Relaxed crystal structures

Cs2MnCl4 (I4/mmm), relaxed in r2SCAN+U:
{"group": "I4/mmm", "cell": {"a": 5.158, "c": 16.973}, "sites": [["Cs", "4e", 0, 0, 0.3566], ["Mn", "2a", 0, 0, 0], ["Cl", "4c", 0, 0.5, 0], ["Cl", "4e", 0, 0, 0.1492]]}

Cs2MnCl6 (Fm-3m), relaxed in r2SCAN+U:
{"group": "Fm-3m", "cell": {"a": 10.299}, "sites": [["Cs", "8c", 0.25, 0.25, 0.25], ["Mn", "4a", 0, 0, 0], ["Cl", "24e", 0.2235, 0, 0]]}

Cs2NaMnCl6 (I4/mmm), relaxed in r2SCAN+U:
{"group": "I4/mmm", "cell": {"a": 7.27, "c": 10.631}, "sites": [["Cs", "4d", 0, 0.5, 0.25], ["Na", "2b", 0, 0, 0.5], ["Mn", "2a", 0, 0, 0], ["Cl", "8h", 0.2262, 0.2262, 0], ["Cl", "4e", 0, 0, 0.2464]]}

MnCl3 (C2/m), relaxed in r2SCAN+U:
{"group": "C2/m", "cell": {"a": 6.463, "b": 10.201, "c": 6.594, "beta": 113.99}, "sites": [["Mn", "4g", 0, 0.1703, 0], ["Cl", "4i", 0.2112, 0, 0.2298], ["Cl", "8j", 0.2417, 0.3216, 0.2248]]}

Cs2LiMnCl6 (I4/mmm), relaxed in r2SCAN+U:
{"group": "I4/mmm", "cell": {"a": 7.284, "c": 10.123}, "sites": [["Cs", "4d", 0, 0.5, 0.25], ["Li", "2b", 0, 0, 0.5], ["Mn", "2a", 0, 0, 0], ["Cl", "8h", 0.2251, 0.2251, 0], ["Cl", "4e", 0, 0, 0.2658]]}

Li3MnCl6 (C2/m), relaxed in r2SCAN+U:
{"group": "C2/m", "cell": {"a": 6.393, "b": 10.973, "c": 6.235, "beta": 111.7}, "sites": [["Mn", "2a", 0, 0, 0], ["Li", "4h", 0, 0.1404, 0.5], ["Li", "2d", 0, 0.5, 0.5], ["Cl", "4i", 0.2495, 0, 0.7573], ["Cl", "8j", 0.2216, 0.1509, 0.2456]]}

Na3MnCl6 (P21/c), relaxed in r2SCAN+U:
{"group": "P2_1/n", "cell": {"a": 6.547, "b": 6.975, "c": 10.017, "beta": 85.78}, "sites": [["Mn", "2a", 0, 0, 0], ["Na", "2d", 0, 0, 0.5], ["Na", "4e", 0.5197, 0.909, 0.2622], ["Cl", "4e", 0.1306, 0.0408, 0.2379], ["Cl", "4e", 0.1607, 0.2886, 0.9357], ["Cl", "4e", 0.2915, 0.8319, 0.9268]]}

MnCrCl6 (C2), relaxed in r2SCAN+U:
{"group": "C2", "cell": {"a": 6.186, "b": 10.368, "c": 6.427, "beta": 109.96}, "sites": [["Mn", "2a", 0, 0.167, 0], ["Cr", "2a", 0, 0.8313, 0], ["Cl", "4c", 0.2133, 0.0032, 0.2245], ["Cl", "4c", 0.2516, 0.3244, 0.2117], ["Cl", "4c", 0.2411, 0.683, 0.2344]]}
